Relaxed structures from a DFT study of the gas-phase reaction CH3CH2SH + cyclo[CH2SiH2CH2SiH2] → CH3CH2SSiH2CH2SiH2CH3; second reactant: a molecular model of a carbosilane ring of two Si, surface modeled: a low-k organosilicate

They can include metastable forms and fragments. Learned potentials proposed many of the starting structures.

A free molecule (4 C, 14 H, 1 S and 2 Si atoms, singlet), relaxed in ωB97X-D3(BJ):
21
pbc="F F F"
C 0.936 -2.904 -0.673
H 0.877 -2.317 -1.603
H 1.98 -3.232 -0.552
H 0.303 -3.797 -0.799
C 0.477 -2.093 0.531
H -0.562 -1.752 0.415
H 0.506 -2.706 1.445
S 1.527 -0.655 0.913
Si 1.187 0.564 -0.796
H 1.83 -0.001 -2.012
H 1.863 1.845 -0.467
C -0.632 0.828 -1.091
H -1.077 -0.083 -1.524
H -0.738 1.625 -1.847
Si -1.578 1.317 0.452
H -1.785 0.117 1.308
H -2.929 1.808 0.054
C -0.686 2.65 1.41
H -1.291 2.985 2.266
H -0.484 3.525 0.772
H 0.274 2.276 1.796
